Relaxed structures from a DFT study of dicobalt hexacarbonyl tert-butylacetylene adsorbed on Ge(100)-(2×1), with one H on each dimer atom

They can include metastable forms and reference structures, such as a clean host or a free molecule. Learned potentials proposed many of the starting structures, and made any amorphous part.

A slab (C12Co2Ge56H34O6), relaxed in r2SCAN+rVV10 with the first 32 atoms held:
110
Lattice="11.3135 0 0 0 11.3135 0 0 0 35" pbc="T T F"
H 3.677 0.849 5.007
H 9.331 0.846 5
H 4.808 1.98 5.007
H 10.467 1.982 5
H 0.846 3.674 5
H 6.505 3.677 5.007
H 1.982 4.811 5
H 7.637 4.808 5.007
H 3.674 6.503 5
H 9.334 6.505 5.007
H 4.811 7.639 5
H 10.465 7.637 5.007
H 0.849 9.334 5.007
H 6.503 9.331 5
H 1.98 10.465 5.007
H 7.639 10.467 5
Ge 2.828 0 5.937
Ge 8.485 0 5.937
Ge 0 2.828 5.937
Ge 5.657 2.828 5.937
Ge 2.828 5.657 5.937
Ge 8.485 5.657 5.937
Ge 0 8.485 5.937
Ge 5.657 8.485 5.937
Ge 1.414 1.414 7.352
Ge 7.071 1.414 7.352
Ge 4.243 4.243 7.352
Ge 9.899 4.243 7.352
Ge 1.414 7.071 7.352
Ge 7.071 7.071 7.352
Ge 4.243 9.899 7.352
Ge 9.899 9.899 7.352
Ge 11.291 0.024 8.756
Ge 2.807 2.849 8.76
Ge 8.508 2.807 8.757
Ge 0.022 5.634 8.76
Ge 5.633 5.679 8.756
Ge 2.851 8.461 8.756
Ge 8.463 8.507 8.759
Ge 5.679 11.292 8.759
Ge 4.243 1.413 10.087
Ge 7.068 4.242 10.079
Ge 9.898 7.07 10.086
Ge 1.416 9.901 10.076
Ge 9.904 1.419 10.252
Ge 1.413 4.24 10.257
Ge 4.239 7.067 10.252
Ge 7.07 9.899 10.255
Ge 5.657 2.831 11.446
Ge 8.478 5.654 11.443
Ge 0.003 8.492 11.438
Ge 2.826 11.309 11.445
Ge 8.491 0.006 11.706
Ge 0.003 2.827 11.723
Ge 2.829 5.652 11.718
Ge 5.652 8.48 11.708
Ge 1.501 1.325 13.008
Ge 6.996 1.498 12.997
Ge 4.327 4.157 13.01
Ge 9.811 4.326 13.003
Ge 7.145 6.987 12.998
Ge 1.332 7.158 12.994
Ge 9.984 9.826 12.993
Ge 4.159 9.972 13
Ge 5.138 0.518 14.248
Ge 10.758 6.218 14.225
Ge 8.998 7.975 14.244
Ge 3.377 2.277 14.253
Ge 7.948 3.364 14.265
Ge 6.183 5.129 14.27
Ge 2.294 9.013 14.266
Ge 0.53 10.779 14.268
H 5.514 0.144 15.694
H 3.032 2.62 15.707
H 8.32 2.981 15.712
H 5.809 5.505 15.713
H 11.12 5.869 15.673
H 8.63 8.354 15.687
H 2.668 8.63 15.711
H 0.152 11.145 15.714
O 0.198 2.872 15.83
O 2.698 5.347 16.147
C 11.188 3.374 16.805
C 2.079 5.523 17.092
O 8.472 5.926 17.464
C 9.328 5.246 17.796
O 10.861 8.223 17.814
H 2.025 2.033 17.924
C 0.149 7.297 18.103
H 3.28 3.255 18.174
Co 10.656 4.168 18.308
Co 1.105 5.854 18.55
C 2.696 2.473 18.663
H 3.385 1.695 18.998
C 9.669 2.91 19.021
C 0.954 4.103 19.428
O 8.996 2.11 19.485
C 2.288 6.65 19.564
H 0.466 1.407 19.796
C 1.915 3.032 19.85
C 0.056 4.97 19.924
O 3.042 7.197 20.228
H 3.515 4.4 20.411
C 1.119 1.9 20.517
H 10.924 5.302 20.849
H 1.81 1.153 20.913
C 2.892 3.633 20.871
H 0.508 2.277 21.339
H 3.55 2.849 21.253
H 2.359 4.077 21.714

A slab (C12Co2Ge56H34O6), relaxed in r2SCAN+rVV10 with the first 32 atoms held:
110
Lattice="11.3135 0 0 0 11.3135 0 0 0 35" pbc="T T F"
H 3.677 0.849 5.007
H 9.331 0.846 5
H 4.808 1.98 5.007
H 10.467 1.982 5
H 0.846 3.674 5
H 6.505 3.677 5.007
H 1.982 4.811 5
H 7.637 4.808 5.007
H 3.674 6.503 5
H 9.334 6.505 5.007
H 4.811 7.639 5
H 10.465 7.637 5.007
H 0.849 9.334 5.007
H 6.503 9.331 5
H 1.98 10.465 5.007
H 7.639 10.467 5
Ge 2.828 0 5.937
Ge 8.485 0 5.937
Ge 0 2.828 5.937
Ge 5.657 2.828 5.937
Ge 2.828 5.657 5.937
Ge 8.485 5.657 5.937
Ge 0 8.485 5.937
Ge 5.657 8.485 5.937
Ge 1.414 1.414 7.352
Ge 7.071 1.414 7.352
Ge 4.243 4.243 7.352
Ge 9.899 4.243 7.352
Ge 1.414 7.071 7.352
Ge 7.071 7.071 7.352
Ge 4.243 9.899 7.352
Ge 9.899 9.899 7.352
Ge 11.291 0.022 8.759
Ge 8.507 2.807 8.759
Ge 2.806 2.852 8.755
Ge 0.023 5.635 8.756
Ge 5.636 5.678 8.761
Ge 2.851 8.463 8.76
Ge 8.46 8.507 8.756
Ge 5.678 11.291 8.757
Ge 4.243 1.417 10.079
Ge 7.072 4.242 10.089
Ge 9.896 7.069 10.077
Ge 1.414 9.9 10.086
Ge 9.899 1.415 10.255
Ge 1.418 4.246 10.252
Ge 4.244 7.071 10.258
Ge 7.066 9.895 10.252
Ge 2.83 0.008 11.441
Ge 5.653 2.827 11.447
Ge 8.487 5.66 11.447
Ge 11.306 8.482 11.439
Ge 0.004 2.835 11.708
Ge 2.832 5.656 11.719
Ge 5.658 8.482 11.722
Ge 8.478 11.309 11.707
Ge 1.497 1.341 12.997
Ge 6.987 1.489 13
Ge 4.327 4.158 13.011
Ge 9.825 4.327 13
Ge 7.157 6.985 13.012
Ge 1.326 7.154 12.996
Ge 9.972 9.815 12.993
Ge 4.159 9.988 13
Ge 7.965 3.348 14.249
Ge 2.268 9.044 14.223
Ge 0.509 10.803 14.244
Ge 5.119 0.535 14.267
Ge 3.354 2.3 14.271
Ge 6.204 5.108 14.256
Ge 10.783 6.193 14.266
Ge 9.017 7.957 14.269
H 5.498 0.158 15.714
H 2.977 2.672 15.715
H 8.341 2.973 15.694
H 5.859 5.45 15.71
H 11.163 5.819 15.712
H 8.651 8.336 15.715
H 2.624 8.685 15.67
H 0.132 11.174 15.685
O 5.604 8.254 15.932
O 3.088 5.766 16.053
C 5.062 8.543 16.896
C 2.873 6.355 17.009
O 2.528 11.271 17.541
O 0.174 8.904 17.697
C 3.176 10.392 17.873
H 6.316 6.326 18.004
C 1.078 8.278 18.005
H 5.074 5.075 18.151
Co 4.208 9.026 18.383
Co 2.484 7.284 18.482
C 5.835 5.634 18.697
H 6.59 4.925 19.045
C 5.444 9.959 19.199
C 1.62 6.08 19.414
C 4.193 7.373 19.445
O 6.228 10.596 19.734
C 5.227 6.378 19.883
C 3.318 8.268 19.932
O 1.027 5.314 20.022
H 6.878 7.797 19.969
H 3.811 4.779 20.313
C 6.334 7.13 20.638
C 4.562 5.373 20.835
H 2.949 8.685 20.856
H 7.044 6.411 21.051
H 5.317 4.69 21.229
H 5.923 7.72 21.459
H 4.083 5.88 21.674

A slab (C12Co2Ge56H34O6), relaxed in r2SCAN+rVV10 with the first 32 atoms held:
110
Lattice="11.3135 0 0 0 11.3135 0 0 0 35" pbc="T T F"
H 3.677 0.849 5.007
H 9.331 0.846 5
H 4.808 1.98 5.007
H 10.467 1.982 5
H 0.846 3.674 5
H 6.505 3.677 5.007
H 1.982 4.811 5
H 7.637 4.808 5.007
H 3.674 6.503 5
H 9.334 6.505 5.007
H 4.811 7.639 5
H 10.465 7.637 5.007
H 0.849 9.334 5.007
H 6.503 9.331 5
H 1.98 10.465 5.007
H 7.639 10.467 5
Ge 2.828 0 5.937
Ge 8.485 0 5.937
Ge 0 2.828 5.937
Ge 5.657 2.828 5.937
Ge 2.828 5.657 5.937
Ge 8.485 5.657 5.937
Ge 0 8.485 5.937
Ge 5.657 8.485 5.937
Ge 1.414 1.414 7.352
Ge 7.071 1.414 7.352
Ge 4.243 4.243 7.352
Ge 9.899 4.243 7.352
Ge 1.414 7.071 7.352
Ge 7.071 7.071 7.352
Ge 4.243 9.899 7.352
Ge 9.899 9.899 7.352
Ge 11.291 0.022 8.76
Ge 8.506 2.808 8.761
Ge 2.805 2.85 8.756
Ge 0.022 5.633 8.756
Ge 5.635 5.679 8.759
Ge 2.85 8.463 8.759
Ge 8.463 8.509 8.756
Ge 5.681 11.292 8.756
Ge 4.245 1.416 10.078
Ge 7.07 4.244 10.089
Ge 9.898 7.069 10.077
Ge 1.415 9.9 10.086
Ge 9.899 1.416 10.258
Ge 1.41 4.238 10.252
Ge 4.243 7.071 10.255
Ge 7.075 9.904 10.252
Ge 2.835 0.003 11.441
Ge 5.654 2.826 11.447
Ge 8.488 5.66 11.447
Ge 11.31 8.479 11.44
Ge 8.484 0.005 11.72
Ge 11.309 2.83 11.721
Ge 2.823 5.651 11.707
Ge 5.662 8.491 11.708
Ge 1.502 1.332 13
Ge 6.985 1.5 13.011
Ge 4.316 4.159 13
Ge 9.813 4.331 13.01
Ge 7.155 6.998 13
Ge 1.33 7.145 12.995
Ge 9.982 9.812 12.997
Ge 4.169 9.984 12.996
Ge 6.175 5.138 14.248
Ge 2.316 8.997 14.244
Ge 0.557 10.755 14.224
Ge 5.127 0.528 14.271
Ge 3.361 2.293 14.267
Ge 7.936 3.379 14.253
Ge 10.784 6.19 14.27
Ge 9.021 7.955 14.267
H 5.497 0.15 15.715
H 2.984 2.67 15.714
H 8.281 3.034 15.707
H 5.801 5.512 15.694
H 11.163 5.822 15.715
H 8.646 8.336 15.713
H 2.687 8.622 15.687
H 0.198 11.109 15.672
O 11.085 2.765 15.926
O 8.576 0.261 16.022
C 0.035 2.224 16.898
C 9.153 0.04 16.985
O 2.747 11.001 17.59
O 0.374 8.65 17.694
C 1.863 0.338 17.907
H 9.16 3.527 18.007
C 11.06 9.555 17.999
H 7.905 2.281 18.071
Co 0.49 1.371 18.395
Co 10.061 10.96 18.468
C 8.44 3.029 18.659
H 7.717 3.774 18.996
C 1.41 2.611 19.219
C 10.137 1.356 19.434
C 8.845 10.096 19.382
O 2.04 3.399 19.758
C 11.024 0.48 19.933
C 9.135 2.388 19.858
H 10.57 4.017 20.038
O 8.07 9.503 19.98
H 7.504 0.982 20.191
C 9.865 3.471 20.666
C 8.088 1.71 20.755
H 0.116 0.111 20.862
H 7.401 2.462 21.147
H 9.139 4.186 21.058
H 10.411 3.038 21.506
H 8.56 1.2 21.597

A slab (C12Co2Ge56H34O6), relaxed in r2SCAN+rVV10 with the first 32 atoms held:
110
Lattice="11.3135 0 0 0 11.3135 0 0 0 35" pbc="T T F"
H 3.677 0.849 5.007
H 9.331 0.846 5
H 4.808 1.98 5.007
H 10.467 1.982 5
H 0.846 3.674 5
H 6.505 3.677 5.007
H 1.982 4.811 5
H 7.637 4.808 5.007
H 3.674 6.503 5
H 9.334 6.505 5.007
H 4.811 7.639 5
H 10.465 7.637 5.007
H 0.849 9.334 5.007
H 6.503 9.331 5
H 1.98 10.465 5.007
H 7.639 10.467 5
Ge 2.828 0 5.937
Ge 8.485 0 5.937
Ge 0 2.828 5.937
Ge 5.657 2.828 5.937
Ge 2.828 5.657 5.937
Ge 8.485 5.657 5.937
Ge 0 8.485 5.937
Ge 5.657 8.485 5.937
Ge 1.414 1.414 7.352
Ge 7.071 1.414 7.352
Ge 4.243 4.243 7.352
Ge 9.899 4.243 7.352
Ge 1.414 7.071 7.352
Ge 7.071 7.071 7.352
Ge 4.243 9.899 7.352
Ge 9.899 9.899 7.352
Ge 11.29 0.023 8.76
Ge 8.506 2.808 8.76
Ge 2.805 2.851 8.756
Ge 0.021 5.634 8.756
Ge 5.634 5.68 8.759
Ge 2.85 8.464 8.759
Ge 8.463 8.509 8.756
Ge 5.68 11.292 8.756
Ge 4.244 1.416 10.077
Ge 7.069 4.245 10.088
Ge 9.898 7.07 10.077
Ge 1.414 9.9 10.086
Ge 9.898 1.416 10.257
Ge 1.409 4.239 10.252
Ge 4.242 7.072 10.255
Ge 7.074 9.905 10.252
Ge 2.834 0.004 11.441
Ge 5.653 2.827 11.445
Ge 8.486 5.663 11.446
Ge 11.31 8.48 11.44
Ge 8.482 0.006 11.72
Ge 11.309 2.831 11.72
Ge 2.822 5.653 11.707
Ge 5.661 8.493 11.708
Ge 1.5 1.334 12.999
Ge 6.983 1.502 13.01
Ge 4.315 4.16 12.998
Ge 9.813 4.333 13.008
Ge 7.153 7 13
Ge 1.329 7.147 12.995
Ge 9.981 9.814 12.997
Ge 4.168 9.985 12.997
Ge 7.935 3.382 14.25
Ge 6.174 5.14 14.247
Ge 2.314 8.999 14.245
Ge 0.556 10.757 14.224
Ge 5.125 0.531 14.27
Ge 3.359 2.295 14.266
Ge 10.783 6.191 14.269
Ge 9.02 7.957 14.267
H 5.494 0.155 15.715
H 2.982 2.675 15.713
H 8.284 3.041 15.702
H 5.798 5.512 15.693
H 11.159 5.822 15.715
H 8.645 8.338 15.713
H 2.684 8.626 15.689
H 0.197 11.112 15.672
O 11.079 2.773 15.93
O 8.571 0.273 15.981
C 0.014 2.229 16.904
C 9.131 0.047 16.953
O 2.71 11.002 17.614
O 0.338 8.652 17.702
C 1.824 0.337 17.927
H 7.901 2.307 18
H 9.152 3.56 17.996
C 11.019 9.556 17.996
Co 0.446 1.37 18.405
Co 10.014 10.962 18.449
C 8.413 3.049 18.616
H 7.677 3.786 18.941
C 1.357 2.602 19.25
C 8.778 10.099 19.339
C 10.078 1.357 19.419
C 9.071 2.391 19.826
O 1.98 3.385 19.805
C 10.955 0.477 19.93
O 7.991 9.507 19.919
H 7.422 0.993 20.093
H 10.512 4.008 20.066
C 7.995 1.708 20.685
C 9.784 3.461 20.667
H 0.031 0.107 20.865
H 9.051 4.178 21.043
H 7.302 2.46 21.069
H 8.44 1.182 21.532
H 10.3 3.015 21.519
